Relaxed structures from a DFT study of the etch step (*C)3SiH + HCl(g) → (*C)2SiHCl + *CH (HCl breaking the Si-C back bond) on 4H-SiC(0001), with one H on each top Si atom

They can include metastable forms, forms that only their symmetry keeps from distorting, and reference structures, such as a clean host or a free molecule. Many lattices were held, and may come from another functional. Learned potentials proposed many of the starting structures, and made any amorphous part.

A slab (48 C, 1 Cl, 25 H and 48 Si atoms), relaxed in r2SCAN+rVV10 with the first 36 atoms held:
122
Lattice="10.6518 0 0 -5.3259 9.2248 0 0 0 27.5" pbc="T T F"
H 0 0 6
H 5.326 0 6
H 2.663 1.537 6
H 7.989 1.537 6
H 0 3.075 6
H 5.326 3.075 6
H -2.663 4.612 6
H 2.663 4.612 6
H 0 6.15 6
H 5.326 6.15 6
H -2.663 7.687 6
H 2.663 7.687 6
C 0 0 7.098
C 5.326 0 7.098
C 2.663 1.537 7.098
C 7.989 1.537 7.098
C 0 3.075 7.098
C 5.326 3.075 7.098
C -2.663 4.612 7.098
C 2.663 4.612 7.098
C 0 6.15 7.098
C 5.326 6.15 7.098
C -2.663 7.687 7.098
C 2.663 7.687 7.098
Si 3.551 0 7.729
Si 8.877 0 7.729
Si 0.888 1.537 7.729
Si 6.214 1.537 7.729
Si -1.775 3.075 7.729
Si 3.551 3.075 7.729
Si 0.888 4.612 7.729
Si 6.213 4.612 7.729
Si -1.775 6.15 7.729
Si 3.551 6.15 7.729
Si -4.438 7.687 7.729
Si 0.888 7.687 7.729
C 3.551 0 9.615
C 8.877 0 9.615
C 0.888 1.537 9.615
C 6.214 1.538 9.615
C -1.775 3.075 9.615
C 3.551 3.075 9.615
C 0.888 4.612 9.615
C 6.213 4.612 9.615
C -1.775 6.15 9.615
C 3.55 6.15 9.615
C -4.438 7.687 9.615
C 0.888 7.688 9.615
Si 0 0 10.244
Si 5.326 0 10.244
Si 2.663 1.537 10.244
Si 7.989 1.537 10.244
Si 0 3.075 10.243
Si 5.326 3.075 10.244
Si -2.663 4.612 10.243
Si 2.663 4.612 10.244
Si 5.326 6.15 10.243
Si 0 6.15 10.243
Si -2.663 7.687 10.243
Si 2.663 7.687 10.243
C 0 0 12.126
C 5.326 0 12.126
C 2.663 1.537 12.126
C 7.989 1.537 12.126
C 0 3.075 12.125
C 5.325 3.075 12.126
C -2.664 4.612 12.125
C 2.663 4.612 12.126
C 5.325 6.15 12.126
C 0 6.15 12.125
C -2.663 7.688 12.125
C 2.663 7.688 12.126
Si 1.775 0 12.761
Si 7.101 0 12.761
Si -0.888 1.537 12.76
Si 4.438 1.538 12.761
Si 1.776 3.075 12.76
Si 7.101 3.075 12.759
Si -0.888 4.612 12.756
Si 4.438 4.612 12.761
Si -3.551 6.15 12.759
Si 1.776 6.15 12.759
Si -0.888 7.688 12.759
Si 4.438 7.687 12.761
C -0.888 4.613 14.647
C 1.775 0 14.652
C 7.101 0.001 14.652
C -0.888 1.538 14.652
C 4.438 1.537 14.652
C 1.775 3.075 14.652
C 7.101 3.075 14.651
C 4.438 4.612 14.652
C 1.776 6.15 14.651
C -3.551 6.15 14.65
C -0.888 7.688 14.651
C 4.438 7.687 14.652
Si 0 0 15.272
Si 5.326 0.001 15.272
Si 2.663 1.537 15.271
Si 7.989 1.538 15.27
Si 0 3.075 15.264
Si 5.325 3.075 15.271
Si -2.663 4.613 15.261
Si 2.663 4.612 15.271
Si 5.325 6.15 15.271
Si 0 6.15 15.261
Si -2.663 7.687 15.27
Si 2.663 7.688 15.271
H -0.001 0.001 16.761
H 2.662 1.538 16.76
H 7.99 1.541 16.76
H -0.005 3.083 16.756
H 5.328 3.075 16.76
H -2.658 4.613 16.753
H 2.659 4.613 16.761
H -0.002 6.147 16.753
H 5.328 6.149 16.76
H -2.661 7.682 16.76
H 2.662 7.687 16.76
H -0.001 9.222 16.761
H -0.939 4.785 18.321
Cl -0.933 4.827 19.6

A slab (48 C, 1 Cl, 25 H and 48 Si atoms), relaxed in r2SCAN+rVV10 with the first 36 atoms held:
122
Lattice="10.6518 0 0 -5.3259 9.2248 0 0 0 27.5" pbc="T T F"
H 0 0 6
H 5.326 0 6
H 2.663 1.537 6
H 7.989 1.537 6
H 0 3.075 6
H 5.326 3.075 6
H -2.663 4.612 6
H 2.663 4.612 6
H 0 6.15 6
H 5.326 6.15 6
H -2.663 7.687 6
H 2.663 7.687 6
C 0 0 7.098
C 5.326 0 7.098
C 2.663 1.537 7.098
C 7.989 1.537 7.098
C 0 3.075 7.098
C 5.326 3.075 7.098
C -2.663 4.612 7.098
C 2.663 4.612 7.098
C 0 6.15 7.098
C 5.326 6.15 7.098
C -2.663 7.687 7.098
C 2.663 7.687 7.098
Si 3.551 0 7.729
Si 8.877 0 7.729
Si 0.888 1.537 7.729
Si 6.214 1.537 7.729
Si -1.775 3.075 7.729
Si 3.551 3.075 7.729
Si 0.888 4.612 7.729
Si 6.213 4.612 7.729
Si -1.775 6.15 7.729
Si 3.551 6.15 7.729
Si -4.438 7.687 7.729
Si 0.888 7.687 7.729
C 3.551 0 9.615
C 8.877 0 9.615
C 0.888 1.537 9.615
C 6.214 1.538 9.615
C -1.775 3.075 9.615
C 3.551 3.075 9.615
C 0.888 4.613 9.615
C 6.214 4.612 9.615
C -1.775 6.15 9.615
C 3.551 6.15 9.615
C -4.438 7.687 9.615
C 0.888 7.687 9.615
Si 0 0 10.243
Si 5.326 0 10.244
Si 2.663 1.537 10.243
Si 7.989 1.537 10.243
Si 0 3.075 10.243
Si 5.326 3.075 10.243
Si -2.663 4.613 10.243
Si 2.663 4.612 10.244
Si 5.326 6.15 10.244
Si 0 6.15 10.243
Si -2.663 7.687 10.244
Si 2.663 7.687 10.243
C 0 0 12.125
C 5.326 0 12.125
C 2.663 1.537 12.125
C 7.989 1.537 12.125
C 0 3.075 12.125
C 5.326 3.075 12.125
C -2.663 4.613 12.125
C 2.663 4.613 12.125
C 5.326 6.15 12.126
C 0 6.15 12.125
C -2.663 7.687 12.125
C 2.663 7.687 12.126
Si 1.775 -0.001 12.76
Si 7.101 0 12.76
Si -0.888 1.537 12.758
Si 4.438 1.538 12.76
Si 1.776 3.075 12.758
Si 7.101 3.075 12.759
Si -0.888 4.613 12.757
Si 4.439 4.612 12.76
Si -3.551 6.15 12.761
Si 1.775 6.15 12.76
Si -0.888 7.688 12.76
Si 4.438 7.687 12.761
C -0.888 1.537 14.65
C 1.776 3.075 14.65
C 7.101 3.075 14.649
C -0.888 4.613 14.649
C 1.775 0 14.651
C 7.101 0 14.651
C 4.438 1.537 14.651
C 4.438 4.612 14.651
C -3.55 6.149 14.652
C 1.775 6.15 14.651
C -0.888 7.687 14.651
C 4.438 7.687 14.652
Si 0 -0.001 15.27
Si 5.326 0 15.271
Si 2.664 1.536 15.269
Si 7.987 1.538 15.268
Si 0.001 3.075 15.25
Si 5.326 3.075 15.27
Si 2.664 4.614 15.269
Si 7.988 4.611 15.269
Si 5.326 6.149 15.271
Si 0 6.15 15.269
Si -2.663 7.687 15.27
Si 2.663 7.688 15.271
H 0.009 3.081 16.746
H -0.002 0.007 16.76
H 5.325 0 16.76
H 2.66 1.54 16.759
H 7.989 1.539 16.757
H 5.327 3.075 16.759
H -2.657 4.606 16.76
H 2.661 4.61 16.759
H -0.001 6.146 16.758
H 5.326 6.149 16.76
H -2.662 7.687 16.76
H 2.662 7.688 16.76
H -0.794 2.548 18.395
Cl -1.26 2.264 19.557

A slab (48 C, 1 Cl, 25 H and 48 Si atoms), relaxed in r2SCAN+rVV10 with the first 36 atoms held:
122
Lattice="10.6518 0 0 -5.3259 9.2248 0 0 0 27.5" pbc="T T F"
H 0 0 6
H 5.326 0 6
H 2.663 1.537 6
H 7.989 1.537 6
H 0 3.075 6
H 5.326 3.075 6
H -2.663 4.612 6
H 2.663 4.612 6
H 0 6.15 6
H 5.326 6.15 6
H -2.663 7.687 6
H 2.663 7.687 6
C 0 0 7.098
C 5.326 0 7.098
C 2.663 1.537 7.098
C 7.989 1.537 7.098
C 0 3.075 7.098
C 5.326 3.075 7.098
C -2.663 4.612 7.098
C 2.663 4.612 7.098
C 0 6.15 7.098
C 5.326 6.15 7.098
C -2.663 7.687 7.098
C 2.663 7.687 7.098
Si 3.551 0 7.729
Si 8.877 0 7.729
Si 0.888 1.537 7.729
Si 6.214 1.537 7.729
Si -1.775 3.075 7.729
Si 3.551 3.075 7.729
Si 0.888 4.612 7.729
Si 6.213 4.612 7.729
Si -1.775 6.15 7.729
Si 3.551 6.15 7.729
Si -4.438 7.687 7.729
Si 0.888 7.687 7.729
C 3.551 0 9.615
C 8.877 0 9.615
C 0.888 1.538 9.615
C 6.214 1.537 9.615
C -1.775 3.075 9.615
C 3.551 3.075 9.615
C 0.887 4.612 9.615
C 6.214 4.612 9.615
C -1.775 6.15 9.615
C 3.551 6.15 9.615
C -4.438 7.687 9.615
C 0.888 7.687 9.615
Si 0 0 10.244
Si 5.326 0 10.244
Si 2.663 1.537 10.243
Si 7.989 1.537 10.243
Si 0 3.075 10.244
Si 5.326 3.075 10.243
Si -2.663 4.613 10.243
Si 2.663 4.612 10.243
Si 0 6.15 10.243
Si 5.326 6.15 10.243
Si -2.663 7.688 10.243
Si 2.663 7.687 10.243
C 0 0 12.126
C 5.326 0 12.126
C 2.663 1.538 12.126
C 7.989 1.537 12.125
C 0 3.075 12.126
C 5.326 3.075 12.125
C -2.663 4.613 12.125
C 2.662 4.612 12.125
C 0 6.15 12.126
C 5.326 6.15 12.125
C -2.663 7.688 12.125
C 2.663 7.687 12.126
Si 1.775 0 12.761
Si 7.101 0 12.761
Si -0.888 1.538 12.761
Si 4.438 1.537 12.759
Si 1.775 3.075 12.76
Si 7.102 3.075 12.759
Si -0.888 4.612 12.761
Si 4.438 4.612 12.757
Si 1.775 6.15 12.761
Si -3.55 6.15 12.758
Si -0.888 7.687 12.761
Si 4.438 7.688 12.759
C 7.102 3.075 14.65
C 4.438 4.613 14.648
C -3.55 6.15 14.649
C 1.775 0.001 14.652
C 7.101 0 14.652
C -0.888 1.538 14.652
C 4.438 1.537 14.651
C 1.775 3.075 14.652
C -0.888 4.612 14.653
C 1.775 6.15 14.652
C -0.888 7.688 14.652
C 4.438 7.688 14.651
Si 0 0.001 15.271
Si 5.326 0 15.271
Si 2.663 1.538 15.27
Si 7.989 1.537 15.27
Si 0 3.075 15.271
Si 5.326 3.075 15.26
Si -2.664 4.613 15.269
Si 2.663 4.613 15.268
Si 0 6.15 15.271
Si 5.326 6.15 15.259
Si -2.663 7.688 15.27
Si 2.662 7.687 15.271
H 5.325 0.002 16.76
H 2.665 1.539 16.76
H 7.987 1.54 16.759
H 0 3.075 16.76
H 5.326 3.077 16.752
H 2.673 4.612 16.759
H 7.98 4.613 16.76
H 5.327 6.148 16.751
H 0 6.15 16.76
H -2.664 7.685 16.759
H 2.664 7.687 16.76
H 5.325 9.223 16.76
H 5.222 4.627 18.363
Cl 5.317 4.597 19.639

A slab (48 C, 1 Cl, 25 H and 48 Si atoms), relaxed in r2SCAN+rVV10 with the first 36 atoms held:
122
Lattice="10.6518 0 0 -5.3259 9.2248 0 0 0 27.5" pbc="T T F"
H 0 0 6
H 5.326 0 6
H 2.663 1.537 6
H 7.989 1.537 6
H 0 3.075 6
H 5.326 3.075 6
H -2.663 4.612 6
H 2.663 4.612 6
H 0 6.15 6
H 5.326 6.15 6
H -2.663 7.687 6
H 2.663 7.687 6
C 0 0 7.098
C 5.326 0 7.098
C 2.663 1.537 7.098
C 7.989 1.537 7.098
C 0 3.075 7.098
C 5.326 3.075 7.098
C -2.663 4.612 7.098
C 2.663 4.612 7.098
C 0 6.15 7.098
C 5.326 6.15 7.098
C -2.663 7.687 7.098
C 2.663 7.687 7.098
Si 3.551 0 7.729
Si 8.877 0 7.729
Si 0.888 1.537 7.729
Si 6.214 1.537 7.729
Si -1.775 3.075 7.729
Si 3.551 3.075 7.729
Si 0.888 4.612 7.729
Si 6.213 4.612 7.729
Si -1.775 6.15 7.729
Si 3.551 6.15 7.729
Si -4.438 7.687 7.729
Si 0.888 7.687 7.729
C 0.882 1.545 9.616
C 6.213 1.536 9.609
C -1.777 3.079 9.621
C 3.548 3.075 9.603
C 0.888 4.616 9.618
C 6.218 4.613 9.621
C -1.777 6.147 9.626
C 3.56 6.149 9.616
C -4.436 7.689 9.618
C 0.887 7.683 9.616
C -1.778 9.222 9.616
C 3.552 9.223 9.603
Si -0.003 0.004 10.237
Si 2.66 1.541 10.233
Si 7.991 1.532 10.23
Si 5.32 3.074 10.23
Si 2.668 4.611 10.237
Si 2.668 7.686 10.233
Si -0.001 9.223 10.238
Si -0.004 3.085 10.255
Si -2.663 4.612 10.269
Si -0.003 6.148 10.256
Si 5.337 6.151 10.255
Si -2.663 7.684 10.256
C -0.006 0.009 12.114
C 5.326 0 12.116
C 2.656 1.546 12.106
C 7.993 1.522 12.1
C -0.007 3.094 12.148
C 5.31 3.07 12.099
C 2.673 4.612 12.114
C -0.003 6.149 12.148
C 5.346 6.153 12.148
C -2.662 7.684 12.148
C 2.674 7.685 12.105
C 7.981 4.599 12.182
Si 1.768 0.016 12.737
Si 4.427 1.535 12.738
Si 7.075 3.029 12.724
Si 1.793 6.151 12.737
Si 1.78 9.214 12.738
Si -0.891 1.547 12.757
Si 1.776 3.085 12.755
Si -0.899 4.624 12.826
Si 4.448 4.614 12.757
Si -3.535 6.146 12.826
Si -0.882 7.697 12.773
Si 4.447 7.693 12.755
C 1.755 0.062 14.603
C 4.41 1.53 14.621
C -0.892 1.565 14.649
C 7 2.899 14.587
C 1.78 3.105 14.644
C 4.464 4.622 14.649
C 1.839 6.164 14.603
C 4.462 7.706 14.644
C 1.783 9.197 14.621
C -0.87 7.717 14.669
H 7.524 3.812 14.832
C -0.838 4.667 14.754
C -3.528 6.22 14.754
Si 2.65 1.564 15.245
Si 2.693 7.689 15.246
Si 0.006 0.027 15.253
Si 5.342 0.027 15.255
Si 7.991 1.479 15.264
Si 5.274 3.047 15.263
Si 0.014 3.086 15.303
Si 2.684 4.631 15.253
Si 0.119 6.221 15.292
Si 5.329 6.167 15.303
Si -2.661 7.826 15.292
Si -2.302 5.235 15.773
H -1.7 6.279 16.629
H 0.029 0.023 16.743
H 5.363 0.065 16.743
H 7.988 1.412 16.744
H 2.651 1.545 16.734
H 5.219 3.011 16.744
H 2.669 4.649 16.742
H 2.676 7.681 16.735
H 0.062 3.02 16.788
H 5.248 6.176 16.788
H 0.333 6.268 16.762
H -2.727 8.034 16.762
Cl 7.723 4.149 17.42
